Relaxed structures from a DFT study of these cases:
- the sublimation Hf2(dmap)2(OiPr)6(s) → Hf2(dmap)2(OiPr)6(g); molecular crystal, 2 formula units per primitive cell, hypothetical packing copied from the Zr analogue, an ordered model of a disordered crystal
- the sublimation 1/2 Hf2(dmap)2(OiPr)6(s) → HfC14H33NO4(g); molecular crystal, 2 formula units per primitive cell, hypothetical packing copied from the Zr analogue, an ordered model of a disordered crystal
- solid Hf2(dmap)2(OiPr)6; molecular crystal, 2 formula units per primitive cell, hypothetical packing copied from the Zr analogue, an ordered model of a disordered crystal
- gaseous Hf2(dmap)2(OiPr)6; 2 formula units per primitive cell, hypothetical packing copied from the Zr analogue, an ordered model of a disordered crystal
- gaseous HfC14H33NO4, the monomer of Hf2(dmap)2(OiPr)6; 2 formula units per primitive cell, hypothetical packing copied from the Zr analogue, an ordered model of a disordered crystal

They can include metastable forms, forms that only their symmetry keeps from distorting, and reference structures, such as a clean host or a free molecule. Many lattices were held, and may come from another functional.

The crystal (HfC14H33NO4), relaxed in rev-vdW-DF2 with the lattice free:
{"group": "P-1", "cell": {"a": 9.995, "b": 12.29, "c": 17.246, "alpha": 99.42, "beta": 104.26, "gamma": 111.98}, "sites": [["C", "2i", 0.0816, 0.7568, 0.9701], ["C", "2i", 0.1132, 0.2499, 0.4757], ["C", "2i", 0.1336, 0.5869, 0.9188], ["C", "2i", 0.1518, 0.2792, 0.8755], ["C", "2i", 0.1758, 0.8949, 0.376], ["C", "2i", 0.18, 0.0568, 0.105], ["C", "2i", 0.1824, 0.453, 0.6804], ["C", "2i", 0.1847, 0.1816, 0.9103], ["C", "2i", 0.1863, 0.3129, 0.4179], ["C", "2i", 0.1945, 0.5814, 0.7091], ["C", "2i", 0.217, 0.051, 0.6297], ["C", "2i", 0.2173, 0.4473, 0.4377], ["C", "2i", 0.2193, 0.1886, 0.1493], ["C", "2i", 0.222, 0.6529, 0.6455], ["C", "2i", 0.2572, 0.6193, 0.3812], ["C", "2i", 0.2654, 0.5236, 0.1431], ["C", "2i", 0.2678, 0.8874, 0.8699], ["C", "2i", 0.2685, 0.0036, 0.3493], ["C", "2i", 0.278, 0.785, 0.9062], ["C", "2i", 0.2862, 0.6556, 0.1706], ["C", "2i", 0.2939, 0.1889, 0.671], ["C", "2i", 0.3345, 0.0012, 0.6244], ["C", "2i", 0.3566, 0.2245, 0.953], ["C", "2i", 0.3784, 0.2488, 0.2153], ["C", "2i", 0.3931, 0.1078, 0.4247], ["C", "2i", 0.4139, 0.5134, 0.3745], ["C", "2i", 0.4164, 0.5187, 0.1438], ["C", "2i", 0.4173, 0.963, 0.8575], ["H", "2i", 0.0033, 0.2548, 0.47], ["H", "2i", 0.0255, 0.5256, 0.924], ["H", "2i", 0.0275, 0.2463, 0.845], ["H", "2i", 0.0313, 0.307, 0.0313], ["H", "2i", 0.0622, 0.0112, 0.0605], ["H", "2i", 0.0744, 0.8401, 0.9589], ["H", "2i", 0.0873, 0.4, 0.621], ["H", "2i", 0.0889, 0.8199, 0.3209], ["H", "2i", 0.0901, 0.1528, 0.4591], ["H", "2i", 0.1113, 0.4542, 0.4397], ["H", "2i", 0.1162, 0.9229, 0.4157], ["H", "2i", 0.128, 0.1647, 0.958], ["H", "2i", 0.1314, 0.6019, 0.5841], ["H", "2i", 0.1409, 0.0323, 0.565], ["H", "2i", 0.1423, 0.6094, 0.3783], ["H", "2i", 0.1535, 0.5396, 0.8661], ["H", "2i", 0.1614, 0.4036, 0.7272], ["H", "2i", 0.1666, 0.78, 0.0325], ["H", "2i", 0.177, 0.6577, 0.1707], ["H", "2i", 0.1867, 0.4826, 0.0772], ["H", "2i", 0.1891, 0.0044, 0.1506], ["H", "2i", 0.1898, 0.2938, 0.5409], ["H", "2i", 0.1946, 0.3647, 0.9257], ["H", "2i", 0.207, 0.2231, 0.672], ["H", "2i", 0.2083, 0.2995, 0.8288], ["H", "2i", 0.2188, 0.2404, 0.1022], ["H", "2i", 0.2218, 0.7424, 0.6664], ["H", "2i", 0.2279, 0.6093, 0.9773], ["H", "2i", 0.2426, 0.9487, 0.9128], ["H", "2i", 0.2507, 0.8603, 0.4117], ["H", "2i", 0.2592, 0.0553, 0.0706], ["H", "2i", 0.2772, 0.9021, 0.5933], ["H", "2i", 0.2849, 0.6558, 0.3302], ["H", "2i", 0.2892, 0.457, 0.6709], ["H", "2i", 0.2955, 0.3047, 0.4249], ["H", "2i", 0.2955, 0.6311, 0.7672], ["H", "2i", 0.3081, 0.5015, 0.4992], ["H", "2i", 0.3195, 0.7323, 0.8685], ["H", "2i", 0.3255, 0.9723, 0.3085], ["H", "2i", 0.3288, 0.7074, 0.1284], ["H", "2i", 0.3331, 0.6677, 0.6374], ["H", "2i", 0.3403, 0.1395, 0.4672], ["H", "2i", 0.3425, 0.6838, 0.4417], ["H", "2i", 0.3595, 0.8218, 0.9712], ["H", "2i", 0.3656, 0.2083, 0.736], ["H", "2i", 0.3667, 0.2383, 0.6377], ["H", "2i", 0.3703, 0.7031, 0.2339], ["H", "2i", 0.3776, 0.1561, 0.9817], ["H", "2i", 0.3796, 0.2007, 0.2638], ["H", "2i", 0.3992, 0.4233, 0.1244], ["H", "2i", 0.405, 0.0469, 0.5889], ["H", "2i", 0.4072, 0.3122, 0.0023], ["H", "2i", 0.4081, 0.0387, 0.8337], ["H", "2i", 0.4106, 0.017, 0.6876], ["H", "2i", 0.411, 0.3458, 0.244], ["H", "2i", 0.4153, 0.2367, 0.9065], ["H", "2i", 0.4203, 0.4253, 0.3689], ["H", "2i", 0.4403, 0.5477, 0.3227], ["H", "2i", 0.4415, 0.9057, 0.8118], ["H", "2i", 0.4581, 0.1856, 0.4044], ["H", "2i", 0.462, 0.5662, 0.1006], ["H", "2i", 0.4641, 0.244, 0.1868], ["H", "2i", 0.4744, 0.0777, 0.4595], ["H", "2i", 0.4856, 0.9981, 0.0833], ["H", "2i", 0.4965, 0.4368, 0.7934], ["H", "2i", 0.4997, 0.5794, 0.4346], ["Hf", "2i", 0.0119, 0.932, 0.7462], ["Hf", "2i", 0.055, 0.3415, 0.2356], ["N", "2i", 0.125, 0.6996, 0.904], ["N", "2i", 0.2586, 0.4982, 0.3705], ["O", "2i", 0.0623, 0.5752, 0.7276], ["O", "2i", 0.0906, 0.2582, 0.3331], ["O", "2i", 0.1054, 0.1927, 0.1847], ["O", "2i", 0.1243, 0.0721, 0.8466], ["O", "2i", 0.1272, 0.9926, 0.6745], ["O", "2i", 0.1453, 0.8332, 0.7921], ["O", "2i", 0.1716, 0.0462, 0.3034], ["O", "2i", 0.1997, 0.4551, 0.1932]]}

A free molecule (28 C, 66 H, 2 Hf, 2 N and 8 O atoms), relaxed in rev-vdW-DF2:
106
pbc="F F F"
H 1.97 2.167 4.371
H 1.23 0.63 4.89
H 0.943 2.125 5.835
H -1.3 0.309 4.665
H -2.29 1.591 3.906
H -1.632 1.827 5.55
H 4.224 2.602 -1.103
H 4.816 2.229 0.54
H 4.987 3.884 -0.12
H 2.088 4.151 2.324
H 3.685 4.85 1.923
H 3.569 3.187 2.576
H 4.18 0.82 3.62
H 4.968 0.203 2.142
H 5.24 -0.618 3.709
H 2.797 -2.878 1.858
H 4.388 -2.864 2.675
H 4.169 -2.013 1.117
H 1.831 -4.61 -1.049
H 0.465 -4.205 0.026
H 1.592 -2.921 -0.485
H -1.288 -4.511 -3.287
H -1.273 -5.088 -1.596
H 0.011 -5.602 -2.721
H -4.757 -0.262 -4.624
H -4.917 -1.17 -3.102
H -3.468 -1.394 -4.117
H -4.042 2.241 -1.829
H -5.173 0.869 -1.664
H -5.184 1.858 -3.146
H -3.249 1.929 0.53
H -3.01 3.694 0.569
H -2.039 2.636 1.643
H -0.01 3.877 0.643
H -1.015 4.726 -0.571
H 0.355 3.7 -1.088
H 3.861 -0.175 -0.593
H 4.191 -0.157 -2.349
H 3.437 -1.596 -1.59
H 0.486 -1.688 3.406
H 0.389 -3.111 2.337
H -0.79 -2.913 3.673
H -0.294 3.112 3.899
H 2.501 4.133 -0.146
H 2.835 -1.276 3.789
H 0.868 -3.303 -2.883
H -2.944 1.088 -3.76
H -1.896 2.594 -1.418
H 2.186 1.203 -1.772
H -1.689 -0.864 2.579
H -0.523 -1.708 -4.207
H 0.075 -0.418 -5.317
H -1.534 -0.278 -4.546
H 0.448 2.047 -2.588
H -1.061 1.815 -3.5
H 0.509 1.825 -4.373
H -4.04 -2.174 -1.47
H -4.306 -3.272 -0.072
H -2.847 -3.449 -1.12
H -4.222 -0.271 -0.066
H -3.191 -0.086 1.375
H -4.495 -1.32 1.373
H 2.092 0.087 -3.99
H 1.559 -1.434 -3.209
H -1.54 -3.351 0.784
H -2.845 -2.971 1.96
O 0.039 1.527 2.646
O 2.131 2.226 0.507
O 2.327 -0.28 2.073
O -0.638 -2.436 -1.782
O -2.598 -0.012 -2.05
O -0.695 1.367 -0.289
O 1.193 -0.331 -0.796
O -0.411 -0.931 0.957
C 1.071 1.719 4.818
C -1.423 1.4 4.556
C 4.331 2.999 -0.082
C 3.085 3.926 1.916
C 4.493 -0.093 3.092
C 3.685 -2.265 2.074
C 1.081 -3.838 -0.812
C -0.637 -4.759 -2.434
C -4.199 -0.653 -3.759
C -4.533 1.421 -2.371
C -2.497 2.721 0.646
C -0.462 3.797 -0.358
C 3.482 -0.495 -1.574
C -0.206 -2.379 2.905
C -0.156 2.009 3.952
C 2.964 3.355 0.503
C 3.285 -0.987 2.811
C 0.199 -3.546 -2.026
C -3.503 0.486 -3.007
C -1.411 2.601 -0.421
C 2.098 0.098 -1.806
C -1.132 -1.608 1.973
C -0.507 -0.627 -4.398
C -0.005 1.525 -3.438
C -3.543 -2.733 -0.669
C -3.731 -0.81 0.752
C 1.517 -0.336 -3.14
C -2.107 -2.532 1.256
N 0.093 0.064 -3.239
N -2.791 -1.791 0.177
Hf 0.992 0.756 1.117
Hf -0.963 -0.614 -1.097

A free molecule (28 C, 66 H, 2 Hf, 2 N and 8 O atoms), relaxed in rev-vdW-DF2:
106
pbc="F F F"
H 1.29 0.782 4.831
H 1.053 2.314 5.729
H 2.054 2.284 4.247
H -1.249 0.509 4.659
H -2.225 1.784 3.874
H -1.534 2.061 5.498
H 4.2 2.572 -1.277
H 4.821 2.265 0.369
H 4.974 3.893 -0.357
H 2.115 4.239 2.126
H 3.703 4.928 1.675
H 3.604 3.289 2.388
H 4.242 0.97 3.519
H 5.004 0.303 2.049
H 5.306 -0.462 3.638
H 2.835 -2.79 1.915
H 4.439 -2.745 2.706
H 4.193 -1.952 1.12
H 1.823 -4.641 -0.876
H 0.477 -4.186 0.204
H 1.591 -2.927 -0.39
H -1.339 -4.657 -3.055
H -1.289 -5.15 -1.338
H -0.026 -5.716 -2.462
H -4.837 -0.46 -4.529
H -4.969 -1.303 -2.967
H -3.538 -1.568 -3.996
H -5.204 0.792 -1.611
H -5.243 1.72 -3.131
H -4.078 2.157 -1.85
H -3.239 1.956 0.51
H -3 3.72 0.459
H -2.006 2.714 1.563
H 0 3.905 0.466
H -1.029 4.698 -0.766
H 0.331 3.648 -1.262
H 3.852 -0.186 -0.659
H 4.149 -0.245 -2.42
H 3.416 -1.652 -1.583
H -0.722 -2.754 3.803
H 0.552 -1.546 3.458
H 0.43 -3.014 2.454
H -0.198 3.263 3.784
H 2.488 4.134 -0.348
H 2.903 -1.118 3.785
H 0.821 -3.425 -2.752
H -3.014 0.929 -3.756
H -1.925 2.529 -1.496
H 2.15 1.132 -1.865
H -1.638 -0.753 2.64
H -0.593 -1.89 -4.12
H -0.018 -0.651 -5.298
H -1.614 -0.479 -4.505
H 0.396 1.936 -2.688
H -1.128 1.66 -3.563
H 0.426 1.634 -4.462
H -4.07 -2.226 -1.303
H -4.305 -3.266 0.143
H -2.869 -3.486 -0.928
H -4.218 -0.265 0.021
H -3.16 -0.024 1.434
H -4.466 -1.252 1.506
H 2.022 -0.081 -4.031
H 1.507 -1.567 -3.174
H -1.526 -3.313 0.946
H -2.807 -2.883 2.13
O 0.079 1.631 2.578
O 2.135 2.25 0.379
O 2.364 -0.186 2.043
O -0.667 -2.509 -1.665
O -2.632 -0.098 -2.008
O -0.701 1.355 -0.337
O 1.18 -0.362 -0.805
O -0.39 -0.891 0.999
C 1.153 1.871 4.725
C -1.35 1.598 4.516
C 4.323 3.008 -0.274
C 3.106 4.002 1.71
C 4.547 0.04 3.017
C 3.725 -2.169 2.094
C 1.075 -3.859 -0.663
C -0.671 -4.861 -2.204
C -4.263 -0.814 -3.657
C -4.577 1.316 -2.351
C -2.484 2.752 0.572
C -0.472 3.779 -0.521
C 3.457 -0.551 -1.618
C -0.152 -2.256 3.001
C -0.082 2.159 3.871
C 2.964 3.381 0.32
C 3.336 -0.865 2.79
C 0.169 -3.628 -1.871
C -3.556 0.358 -2.967
C -1.42 2.582 -0.511
C 2.066 0.026 -1.849
C -1.094 -1.523 2.055
C -0.583 -0.819 -4.36
C -0.07 1.375 -3.506
C -3.556 -2.752 -0.491
C -3.713 -0.771 0.851
C 1.463 -0.467 -3.153
C -2.082 -2.474 1.395
N 0.036 -0.076 -3.244
N -2.786 -1.777 0.299
Hf 1.01 0.804 1.065
Hf -0.981 -0.658 -1.057

A free molecule (14 C, 33 H, 1 Hf, 1 N and 4 O atoms), relaxed in rev-vdW-DF2:
53
pbc="F F F"
H 4.49 -0.312 -1.846
H 3.667 -1.593 -0.909
H 3.607 0.102 -0.348
H 1.32 -1.055 -3.827
H 2.325 -2.276 -2.997
H 3.101 -0.99 -3.965
H -4.309 1.01 -2.977
H -4.086 -0.571 -2.173
H -2.799 0.087 -3.221
H -3.502 1.893 0.64
H -4.498 0.498 0.137
H -4.742 2.094 -0.631
H -1.173 3.839 1.217
H 0.197 4.805 1.834
H 0.013 3.092 2.326
H 2.38 2.57 1.471
H 2.603 4.267 0.945
H 2.797 2.935 -0.229
H 1.813 -0.489 4.09
H 2.618 -1.171 2.652
H 1.913 -2.261 3.887
H 2.272 0.733 -2.358
H -2.445 1.971 -1.616
H 0.589 4.062 -0.534
H -0.367 -1.388 3.335
H -1.368 -2.787 -1.295
H -0.802 -4.109 -0.218
H 0.381 -3.005 -1.016
H -2.77 -1.979 0.436
H -2.105 -1.453 1.998
H -2.193 -3.21 1.625
H 1.337 -2.461 1.019
H 0.215 -3.395 2.064
O 1.196 -0.607 -1.219
O -1.972 0.179 -0.703
O 0.289 2.077 -0.131
O 0.295 -0.045 1.917
C 3.6 -0.544 -1.24
C 2.264 -1.214 -3.285
C -3.574 0.353 -2.487
C -3.986 1.406 -0.221
C -0.108 3.803 1.493
C 2.221 3.28 0.643
C 1.78 -1.305 3.355
C 2.319 -0.331 -2.042
C -2.946 1.039 -1.277
C 0.733 3.349 0.303
C 0.457 -1.273 2.598
C -0.61 -3.071 -0.551
C -2.016 -2.202 1.2
C 0.383 -2.414 1.572
N -0.678 -2.129 0.58
Hf -0.126 0.196 -0.024

A free molecule (14 C, 33 H, 1 Hf, 1 N and 4 O atoms), relaxed in rev-vdW-DF2:
53
pbc="F F F"
H 2.157 -0.962 3.818
H 1.024 0.202 3.067
H 2.564 -0.199 2.254
H -0.601 -3.141 2.349
H -0.86 -1.558 3.132
H 0.246 -2.753 3.874
H 3.059 3.451 0.087
H 3.336 1.705 -0.189
H 2.062 2.243 0.944
H 1.464 2.793 -3.3
H 2.995 2.074 -2.724
H 2.67 3.812 -2.464
H -2.948 0.575 2.678
H -2.938 2.071 3.657
H -1.495 1.017 3.62
H -0.023 2.967 2.82
H -1.433 4.066 2.863
H -0.492 3.875 1.356
H -4.261 -2.056 -1.394
H -3.08 -2.981 -0.429
H -3.454 -3.481 -2.109
H 1.785 -2.544 1.913
H 0.778 3.236 -0.939
H -2.633 2.59 1.236
H -2.476 -1.34 -2.952
H 2.349 -1.428 -1.94
H 1.734 -2.905 -2.759
H 1.556 -2.704 -0.975
H 1.083 -0.093 -3.437
H -0.687 -0.223 -3.521
H 0.326 -1.518 -4.248
H -0.724 -3.04 -1.093
H -0.852 -3.174 -2.88
O 0.564 -1.282 0.864
O 0.926 1.204 -1.251
O -1.06 1.31 0.977
O -2.026 -0.598 -1.082
C 1.742 -0.609 2.861
C -0.111 -2.337 2.918
C 2.564 2.472 -0.009
C 2.21 2.812 -2.491
C -2.326 1.417 3.016
C -0.88 3.346 2.24
C -3.316 -2.615 -1.441
C 1.043 -1.742 2.114
C 1.555 2.472 -1.155
C -1.779 2.187 1.817
C -2.198 -1.706 -1.94
C 1.549 -2.182 -1.94
C 0.242 -0.797 -3.411
C -0.866 -2.465 -2.025
N 0.254 -1.502 -2.114
Hf -0.316 0.038 -0.264
